Relaxed surfaces of Ti4In2CN (P-3m1)

Miller indices refer to the conventional cell with roughly a = 3.1 Å, c = 14.0 Å. A slab's termination, or an adsorbate's site, needn't be the most stable one. Unless it was free, the lattice is the bulk crystal's, which may come from another functional.

A (0001) slab (1 C, 2 In, 1 N and 4 Ti atoms), relaxed in PBEsol with the first 3 atoms held:
8
Lattice="3.0917 0 0 -1.5459 2.6775 0 0 0 26.188" pbc="T T F"
N 0 0 10.79
Ti 1.546 0.892 11.857
In 0 1.785 14.231
In 1.546 0.892 7.311
Ti 0 1.785 9.721
Ti 1.546 0.892 16.623
C 0 0 17.749
Ti 0 1.785 18.838

A (10-10) slab (4 C, 8 In, 4 N and 16 Ti atoms), relaxed in PBEsol:
32
Lattice="3.0917 0 0 0 13.8789 0 0 0 26.3025" pbc="T T F"
In 1.546 10.326 7.338
Ti 0 12.695 8.383
Ti 0 8.05 8.479
N 1.546 6.926 9.147
C 1.546 13.852 9.079
Ti 0 1.043 10.039
Ti 0 5.925 10.079
In 0 10.39 10.093
In 1.546 3.498 10.686
Ti 1.546 12.735 10.945
Ti 1.546 8.046 10.981
N 0 6.955 11.845
C 0 13.852 11.824
Ti 1.546 1.094 12.673
Ti 1.546 5.871 12.699
In 1.546 10.395 12.847
In 0 3.484 13.456
Ti 0 8.008 13.603
Ti 0 12.784 13.63
C 1.546 0.027 14.479
N 1.546 6.923 14.458
Ti 0 5.832 15.322
Ti 0 1.144 15.358
In 0 10.38 15.616
In 1.546 3.489 16.21
Ti 1.546 7.954 16.224
Ti 1.546 12.836 16.263
C 0 0.027 17.223
N 0 6.953 17.155
Ti 1.546 5.829 17.823
Ti 1.546 1.184 17.919
In 0 3.553 18.964

A (10-11) slab (4 C, 8 In, 4 N and 16 Ti atoms), relaxed in PBEsol with the first 13 atoms held:
32
Lattice="3.0917 0 0 1.5459 14.1348 0 0 0 26.0888" pbc="T T F"
C 3.092 12.613 11.065
In 1.546 9.009 11.279
Ti 3.092 6.509 11.705
Ti 1.546 13.532 12.151
N 1.546 5.292 12.38
Ti 3.092 11.187 12.608
Ti 3.092 4.076 13.054
In 1.546 1.576 13.481
C 1.546 12.106 13.694
In 3.092 8.501 13.908
Ti 1.546 6.002 14.335
Ti 3.092 13.025 14.781
N 3.092 4.785 15.009
Ti 3.092 12.129 7.615
C 1.546 13.181 8.378
In 3.092 9.367 8.479
Ti 1.546 6.986 9.275
Ti 3.092 14.017 9.539
N 3.092 5.746 9.71
Ti 1.546 11.663 9.959
Ti 1.546 4.6 10.452
In 3.092 2.116 10.712
Ti 1.546 10.702 15.275
Ti 1.546 3.555 15.655
In 3.092 1.052 16.113
C 3.092 11.622 16.4
In 1.546 7.971 16.624
Ti 3.092 5.472 16.927
Ti 1.546 12.594 17.319
N 1.546 4.316 17.667
Ti 3.092 3.079 18.103
In 1.546 0.61 18.809

A (01-11) slab (4 C, 8 In, 4 N and 16 Ti atoms), relaxed in PBEsol with the first 13 atoms held:
32
Lattice="3.0917 0 0 -1.5459 14.1348 0 0 0 26.0698" pbc="T T F"
N 0 7.828 11.057
In 1.546 11.375 11.282
Ti 0 13.892 11.705
Ti 1.546 6.95 12.136
C 0 1.014 12.372
Ti 0 9.214 12.608
Ti 1.546 2.271 13.038
In 0 4.788 13.462
N 1.546 8.335 13.686
In 0 11.883 13.911
Ti 0 0.264 14.335
Ti 0 7.457 14.765
C 1.546 1.522 15.001
Ti 0 8.265 7.677
N 1.546 7.256 8.439
In 0 10.993 8.466
Ti 1.546 13.394 9.212
Ti 0 6.463 9.552
C 1.546 0.523 9.677
Ti 1.546 8.754 9.987
Ti 0 1.744 10.43
In 1.546 4.253 10.691
Ti 1.546 9.713 15.253
Ti 0 2.79 15.659
In 1.546 5.297 16.105
N 0 8.863 16.334
In 1.546 12.401 16.64
Ti 1.546 0.81 16.954
Ti 1.546 7.92 17.225
C 0 2.041 17.698
Ti 1.546 3.31 18.171
In 0 5.865 18.775
